Relaxed structures: Pm-3m Ba3SnO(100) on Fm-3m TaN(100)

4 cells of Ba3SnO(100) on 13 of TaN(100), with [001] along [015]; the film is strained by +2.9% and +2.9% in the plane and −1.6% along its normal. The learned potential PET-MAD placed the film on the substrate, for up to three pairs of terminations. DFT then relaxed up to 6 Å on each side of the interface, with the rest of the substrate held and the rest of the film rigid, and the same atoms of each slab alone.

The slab of Fm-3m TaN(100) alone (78 N and 78 Ta atoms), relaxed in r2SCAN+rVV10:
156
Lattice="-9.3095 -6.2063 0 6.2063 -9.3095 0 0 0 25.6" pbc="T T F"
N -3.381 -12.513 7.029
N -0.277 -12.513 7.029
N -6.484 -9.41 7.029
N -3.381 -9.41 7.029
N -0.277 -9.41 7.029
N 2.826 -9.41 7.029
N 5.929 -9.41 7.029
N -6.484 -6.307 7.029
N -3.381 -6.307 7.029
N -0.277 -6.307 7.029
N 2.826 -6.307 7.029
N -3.381 -3.204 7.029
N -0.277 -3.204 7.029
Ta -1.831 -14.068 7.391
Ta -4.934 -10.965 7.391
Ta -1.831 -10.965 7.391
Ta 1.273 -10.965 7.391
Ta -8.037 -7.862 7.391
Ta -4.934 -7.862 7.391
Ta -1.831 -7.862 7.391
Ta 1.272 -7.862 7.391
Ta 4.376 -7.862 7.391
Ta -4.934 -4.759 7.391
Ta -1.831 -4.759 7.391
Ta 1.272 -4.759 7.391
Ta -1.831 -1.655 7.391
Ta -3.341 -12.491 9.316
Ta -0.238 -12.491 9.316
Ta -6.444 -9.388 9.316
Ta -3.341 -9.388 9.316
Ta -0.238 -9.388 9.316
Ta 2.865 -9.388 9.316
Ta 5.969 -9.388 9.316
Ta -6.444 -6.285 9.316
Ta -3.341 -6.285 9.316
Ta -0.238 -6.285 9.316
Ta 2.865 -6.285 9.316
Ta -3.341 -3.182 9.316
Ta -0.238 -3.182 9.316
N -1.789 -14.04 9.567
N -4.892 -10.936 9.567
N -1.789 -10.936 9.567
N 1.314 -10.936 9.567
N -7.995 -7.833 9.567
N -4.892 -7.833 9.567
N -1.789 -7.833 9.567
N 1.314 -7.833 9.567
N 4.418 -7.833 9.567
N -4.892 -4.73 9.567
N -1.789 -4.73 9.567
N 1.314 -4.73 9.567
N -1.789 -1.627 9.567
N -3.404 -12.505 11.571
N -0.301 -12.505 11.571
N -6.507 -9.402 11.571
N -3.404 -9.402 11.571
N -0.301 -9.402 11.571
N 2.802 -9.402 11.571
N 5.905 -9.402 11.571
N -6.507 -6.299 11.571
N -3.404 -6.299 11.571
N -0.301 -6.299 11.571
N 2.802 -6.299 11.571
N -3.404 -3.196 11.571
N -0.301 -3.196 11.571
Ta -1.844 -14.054 11.782
Ta -4.947 -10.951 11.782
Ta -1.844 -10.951 11.782
Ta 1.259 -10.951 11.782
Ta -8.05 -7.848 11.782
Ta -4.947 -7.848 11.782
Ta -1.844 -7.848 11.782
Ta 1.259 -7.848 11.782
Ta 4.362 -7.848 11.782
Ta -4.947 -4.745 11.782
Ta -1.844 -4.745 11.782
Ta 1.259 -4.745 11.782
Ta -1.844 -1.641 11.782
Ta -3.083 -15.408 13.747
Ta -3.084 -12.306 13.745
Ta 0.025 -12.307 13.744
Ta -6.189 -9.202 13.745
Ta -3.079 -9.204 13.745
Ta 0.021 -9.202 13.745
Ta 3.127 -9.206 13.746
Ta -6.184 -6.099 13.744
Ta -3.081 -6.101 13.745
Ta 0.021 -6.1 13.746
Ta 3.124 -6.1 13.746
Ta -3.083 -2.994 13.746
Ta 0.023 -2.997 13.744
N -1.546 -13.86 14.052
N -4.648 -10.758 14.052
N -1.545 -10.759 14.052
N 1.559 -10.758 14.054
N -7.751 -7.655 14.053
N -4.65 -7.654 14.05
N -1.544 -7.655 14.055
N 1.557 -7.656 14.052
N 4.662 -7.654 14.054
N -4.646 -4.552 14.053
N -1.545 -4.551 14.052
N 1.558 -4.551 14.055
N -1.546 -1.449 14.055
N -3.186 -12.374 16.014
N -0.081 -12.373 16.019
N -6.287 -9.275 16.015
N -3.19 -9.267 16.017
N -0.085 -9.274 16.015
N 3.022 -9.266 16.017
N 6.125 -9.274 16.019
N -6.292 -6.166 16.014
N -3.186 -6.17 16.015
N -0.083 -6.167 16.018
N 3.017 -6.169 16.018
N -3.189 -3.065 16.017
N -0.084 -3.062 16.018
Ta -1.624 -13.918 16.242
Ta -4.729 -10.816 16.242
Ta -1.629 -10.817 16.243
Ta 1.479 -10.812 16.245
Ta -7.826 -7.715 16.244
Ta -4.732 -7.712 16.242
Ta -1.622 -7.712 16.246
Ta 1.476 -7.717 16.243
Ta 4.585 -7.709 16.245
Ta -4.727 -4.614 16.244
Ta -1.627 -4.608 16.243
Ta 1.476 -4.609 16.246
Ta -1.627 -1.508 16.246
Ta -3.006 -15.349 18.173
Ta -3.003 -12.251 18.171
Ta 0.101 -12.235 18.173
Ta -6.109 -9.138 18.171
Ta -2.992 -9.146 18.172
Ta 0.104 -9.138 18.172
Ta 3.205 -9.146 18.173
Ta -6.114 -6.037 18.17
Ta -3.002 -6.043 18.171
Ta 0.096 -6.034 18.173
Ta 3.202 -6.04 18.172
Ta -2.995 -2.935 18.173
Ta 0.105 -2.934 18.174
N -1.469 -13.814 18.568
N -4.574 -10.711 18.562
N -1.469 -10.711 18.57
N 1.638 -10.711 18.572
N -7.675 -7.605 18.572
N -4.572 -7.608 18.561
N -1.468 -7.608 18.572
N 1.634 -7.607 18.565
N 4.735 -7.608 18.572
N -4.575 -4.503 18.56
N -1.471 -4.505 18.571
N 1.635 -4.505 18.57
N -1.466 -1.4 18.572

The strained slab of Pm-3m Ba3SnO(100) alone (36 Ba, 12 O and 12 Sn atoms), relaxed in r2SCAN+rVV10:
60
Lattice="-9.3095 -6.2063 0 6.2063 -9.3095 0 0 0 26.88" pbc="T T F"
Ba -1.008 -10.338 6.739
Ba 3.647 -7.231 6.739
Ba -4.117 -5.68 6.739
Ba 0.539 -2.573 6.739
Sn -1.783 -14.213 7.259
Sn 2.872 -11.109 7.258
Sn -4.886 -9.557 7.257
Sn -0.231 -6.454 7.256
O -1.009 -10.336 9.393
O 3.646 -7.232 9.393
O -4.111 -5.679 9.393
O 0.544 -2.576 9.393
Ba 0.545 -12.659 9.464
Ba -3.334 -11.883 9.463
Ba 5.197 -9.555 9.464
Ba 1.321 -8.78 9.461
Ba -2.559 -8.004 9.46
Ba -6.439 -7.231 9.463
Ba 2.094 -4.9 9.46
Ba -1.784 -4.128 9.461
Sn -1.78 -14.211 12.141
Sn 2.874 -11.108 12.141
Ba -1.008 -10.332 12.14
Sn -4.883 -9.556 12.141
Ba 3.647 -7.229 12.14
Sn -0.229 -6.453 12.141
Ba -4.111 -5.678 12.14
Ba 0.544 -2.575 12.14
Ba 0.544 -12.66 14.815
Ba -3.333 -11.887 14.815
O -1.007 -10.333 14.815
Ba 5.199 -9.557 14.815
Ba 1.322 -8.784 14.815
Ba -2.559 -8.005 14.815
Ba -6.436 -7.233 14.815
O 3.648 -7.23 14.815
O -4.11 -5.678 14.815
Ba 2.096 -4.902 14.815
Ba -1.782 -4.13 14.815
O 0.544 -2.575 14.815
Ba -1.016 -10.337 17.501
Ba 3.639 -7.234 17.501
Ba -4.119 -5.682 17.501
Ba 0.536 -2.579 17.501
Sn -1.78 -14.212 17.7
Sn 2.874 -11.108 17.7
Sn -4.884 -9.557 17.7
Sn -0.229 -6.454 17.7
O -0.994 -10.332 20.027
O 3.661 -7.229 20.027
O -4.097 -5.677 20.027
O 0.558 -2.574 20.027
Ba 0.543 -12.661 20.168
Ba -3.342 -11.895 20.172
Ba 5.198 -9.557 20.168
Ba 1.313 -8.792 20.172
Ba -2.56 -8.006 20.168
Ba -6.445 -7.24 20.172
Ba 2.095 -4.903 20.168
Ba -1.79 -4.137 20.172

The interface (36 Ba, 78 N, 12 O, 12 Sn and 78 Ta atoms), relaxed in r2SCAN+rVV10:
216
Lattice="-9.3095 -6.2063 0 6.2063 -9.3095 0 0 0 40.96" pbc="T T F"
N -3.381 -12.513 6.595
N -0.277 -12.513 6.595
N -6.484 -9.41 6.595
N -3.381 -9.41 6.595
N -0.277 -9.41 6.595
N 2.826 -9.41 6.595
N 5.929 -9.41 6.595
N -6.484 -6.307 6.595
N -3.381 -6.307 6.595
N -0.277 -6.307 6.595
N 2.826 -6.307 6.595
N -3.381 -3.204 6.595
N -0.277 -3.204 6.595
Ta -1.831 -14.068 6.956
Ta -4.934 -10.965 6.956
Ta -1.831 -10.965 6.956
Ta 1.273 -10.965 6.956
Ta -8.037 -7.862 6.956
Ta -4.934 -7.862 6.956
Ta -1.831 -7.862 6.956
Ta 1.272 -7.862 6.956
Ta 4.376 -7.862 6.956
Ta -4.934 -4.759 6.956
Ta -1.831 -4.759 6.956
Ta 1.272 -4.759 6.956
Ta -1.831 -1.655 6.956
Ta -3.341 -12.491 8.881
Ta -0.238 -12.491 8.881
Ta -6.444 -9.388 8.881
Ta -3.341 -9.388 8.881
Ta -0.238 -9.388 8.881
Ta 2.865 -9.388 8.881
Ta 5.969 -9.388 8.881
Ta -6.444 -6.285 8.881
Ta -3.341 -6.285 8.881
Ta -0.238 -6.285 8.881
Ta 2.865 -6.285 8.881
Ta -3.341 -3.182 8.881
Ta -0.238 -3.182 8.881
N -1.789 -14.04 9.132
N -4.892 -10.936 9.132
N -1.789 -10.936 9.132
N 1.314 -10.936 9.132
N -7.995 -7.833 9.132
N -4.892 -7.833 9.132
N -1.789 -7.833 9.132
N 1.314 -7.833 9.132
N 4.418 -7.833 9.132
N -4.892 -4.73 9.132
N -1.789 -4.73 9.132
N 1.314 -4.73 9.132
N -1.789 -1.627 9.132
N -3.404 -12.505 11.136
N -0.301 -12.505 11.136
N -6.507 -9.402 11.136
N -3.404 -9.402 11.136
N -0.301 -9.402 11.136
N 2.802 -9.402 11.136
N 5.905 -9.402 11.136
N -6.507 -6.299 11.136
N -3.404 -6.299 11.136
N -0.301 -6.299 11.136
N 2.802 -6.299 11.136
N -3.404 -3.196 11.136
N -0.301 -3.196 11.136
Ta -1.844 -14.054 11.347
Ta -4.947 -10.951 11.347
Ta -1.844 -10.951 11.347
Ta 1.259 -10.951 11.347
Ta -8.05 -7.848 11.347
Ta -4.947 -7.848 11.347
Ta -1.844 -7.848 11.347
Ta 1.259 -7.848 11.347
Ta 4.362 -7.848 11.347
Ta -4.947 -4.745 11.347
Ta -1.844 -4.745 11.347
Ta 1.259 -4.745 11.347
Ta -1.844 -1.641 11.347
Ta -3.168 -15.317 13.316
Ta -3.183 -12.216 13.326
Ta -0.082 -12.187 13.311
Ta -6.272 -9.126 13.321
Ta -3.156 -9.12 13.317
Ta -0.056 -9.098 13.317
Ta 3.034 -9.084 13.303
Ta -6.295 -6.022 13.318
Ta -3.169 -5.987 13.31
Ta -0.054 -5.994 13.319
Ta 3.047 -6.009 13.319
Ta -3.158 -2.904 13.312
Ta -0.057 -2.912 13.317
N -1.626 -13.762 13.615
N -1.629 -10.661 13.648
N 1.492 -10.666 13.626
N -7.845 -7.575 13.643
N -4.725 -7.575 13.597
N -1.624 -7.556 13.603
N 1.481 -7.551 13.621
N 4.587 -7.566 13.639
N -4.742 -4.45 13.556
N -1.605 -4.462 13.629
N -1.624 -1.358 13.606
N -4.734 -10.67 13.667
N 1.485 -4.47 13.679
N -3.259 -12.321 15.641
N -0.127 -12.217 15.586
N -6.338 -9.204 15.633
N -3.202 -9.134 15.605
N -0.073 -9.118 15.643
N 2.916 -9.141 15.551
N 6.061 -9.147 15.618
N -6.33 -6.102 15.555
N -3.19 -6.068 15.572
N -0.055 -6.138 15.616
N -3.161 -2.946 15.613
N -0.16 -2.947 15.64
N 3.01 -6.096 15.669
Ta -4.782 -4.484 15.71
Ta -1.681 -13.848 15.797
Ta -1.68 -10.699 15.826
Ta -7.888 -7.66 15.822
Ta -4.729 -7.644 15.786
Ta -1.611 -7.589 15.819
Ta -1.57 -4.563 15.839
Ta -1.75 -1.301 15.828
Ta -4.743 -10.74 15.863
Ta 1.455 -10.666 15.853
Ta 4.444 -7.711 15.888
Ta 1.403 -4.593 15.893
Ta 1.487 -7.624 15.955
Ta -0.058 -12.413 17.724
Ta -6.148 -5.966 17.68
Ta -3.324 -5.89 17.7
Ta -3.408 -3.107 17.747
Ta -3.065 -12.22 17.781
Ta -3.111 -9.227 17.794
Ta -6.148 -9.012 17.775
Ta -9.184 -6.232 17.814
Ta 0.078 -2.857 17.814
Ta -0.27 -9.302 17.858
Ta 3.028 -9.288 17.946
Ta 3.085 -5.83 17.897
N 1.416 -7.583 18.033
N 4.62 -7.644 17.994
N -1.685 -7.516 18.022
Ta -0.257 -5.909 18.022
N -1.647 -1.494 17.965
N -4.62 -7.556 18.106
N -1.711 -4.352 18.108
N -1.623 -13.879 18.173
N 1.361 -10.777 18.162
N -7.624 -7.562 18.235
N 1.561 -4.398 18.178
N -1.593 -10.827 18.319
N -4.653 -10.673 18.264
N -4.815 -4.521 18.61
O 3.053 -9.434 20.057
O -0.302 -5.823 20.086
Ba 4.987 -7.8 20.699
Ba -2.526 -6.939 20.704
Ba -2.048 -2.281 20.665
Ba 1.295 -7.685 20.756
Ba -0.112 -11.427 20.931
Ba -6.866 -6.241 20.897
Ba 1.628 -3.871 20.948
Ba -3.927 -10.47 21.047
O -2.246 -12.548 21.225
O -5.686 -8.473 21.173
Sn -4.421 -4.335 23.525
Ba -2.216 -13.013 23.649
Sn -1.337 -8.97 23.595
Ba -5.251 -8.153 23.621
Sn 0.089 -1.289 23.59
Ba 2.517 -9.778 23.721
Sn 3.203 -5.954 23.691
Ba -0.701 -5.166 23.695
O -2.19 -12.895 26.28
Ba 0.139 -11.347 26.28
Ba -3.741 -10.567 26.28
O 2.465 -9.792 26.28
O -5.293 -8.241 26.28
Ba 4.794 -8.243 26.28
Ba 0.914 -7.464 26.28
Ba -2.964 -6.692 26.28
Ba -6.844 -5.913 26.28
O -0.638 -5.138 26.28
Ba 1.691 -3.589 26.28
Ba -2.189 -2.809 26.28
Ba -2.19 -12.895 28.957
Ba 2.464 -9.792 28.957
Sn -1.411 -9.015 28.957
Ba -5.293 -8.24 28.957
Sn 3.244 -5.912 28.957
Ba -0.639 -5.137 28.957
Sn -4.514 -4.361 28.957
Sn 0.141 -1.258 28.957
Ba 0.139 -11.344 31.591
Ba -3.737 -10.564 31.594
Ba 4.793 -8.241 31.591
Ba 0.918 -7.46 31.594
Ba -2.965 -6.69 31.591
Ba -6.84 -5.909 31.594
Ba 1.69 -3.586 31.591
Ba -2.186 -2.806 31.594
O -2.191 -12.89 31.734
O 2.464 -9.787 31.734
O -5.294 -8.236 31.734
O -0.639 -5.132 31.734
Sn -1.411 -9.012 33.877
Sn 3.244 -5.909 33.877
Sn -4.514 -4.358 33.877
Sn 0.141 -1.254 33.877
Ba -2.194 -12.897 34.372
Ba 2.461 -9.794 34.372
Ba -5.297 -8.242 34.372
Ba -0.642 -5.139 34.372

The strained slab of Pm-3m Ba3SnO(100) alone (36 Ba, 12 O and 12 Sn atoms), relaxed in r2SCAN+rVV10:
60
Lattice="-9.3095 -6.2063 0 6.2063 -9.3095 0 0 0 26.88" pbc="T T F"
Ba 0.259 -11.426 6.648
Ba 0.633 -7.448 6.649
Ba -3.362 -7.126 6.645
Ba -7.174 -5.928 6.647
Ba -3.822 -10.974 6.693
Ba 4.516 -8.577 6.698
Ba 1.673 -3.74 6.696
Ba -2.219 -3.181 6.694
O -2.508 -13.311 6.888
O 2.435 -10.251 6.887
O -5.285 -8.677 6.887
O -0.557 -5.286 6.888
Sn -1.531 -9.267 9.26
Sn 3.096 -6.183 9.316
Sn -4.667 -4.635 9.26
Sn 0.015 -1.513 9.315
Ba -2.316 -13.112 9.433
Ba 2.344 -10.013 9.437
Ba -5.472 -8.499 9.436
Ba -0.818 -5.39 9.433
O -2.327 -13.152 12.1
Ba 0.002 -11.603 12.1
Ba -3.878 -10.824 12.1
O 2.328 -10.048 12.1
O -5.43 -8.497 12.1
Ba 4.657 -8.5 12.1
Ba 0.777 -7.72 12.1
Ba -3.101 -6.948 12.1
Ba -6.981 -6.169 12.1
O -0.775 -5.394 12.1
Ba 1.554 -3.845 12.1
Ba -2.326 -3.066 12.1
Ba -2.327 -13.151 14.776
Ba 2.327 -10.048 14.776
Sn -1.548 -9.272 14.777
Ba -5.431 -8.496 14.776
Sn 3.107 -6.169 14.777
Ba -0.776 -5.393 14.776
Sn -4.651 -4.617 14.777
Sn 0.004 -1.514 14.777
Ba 0.002 -11.601 17.411
Ba -3.874 -10.82 17.414
Ba 4.656 -8.497 17.411
Ba 0.781 -7.717 17.414
Ba -3.102 -6.946 17.411
Ba -6.977 -6.165 17.414
Ba 1.553 -3.843 17.411
Ba -2.322 -3.062 17.414
O -2.328 -13.146 17.554
O 2.327 -10.043 17.554
O -5.431 -8.492 17.554
O -0.776 -5.389 17.554
Sn -1.548 -9.269 19.697
Sn 3.107 -6.166 19.697
Sn -4.651 -4.614 19.697
Sn 0.004 -1.511 19.697
Ba -2.331 -13.153 20.192
Ba 2.324 -10.05 20.192
Ba -5.434 -8.498 20.192
Ba -0.779 -5.395 20.192
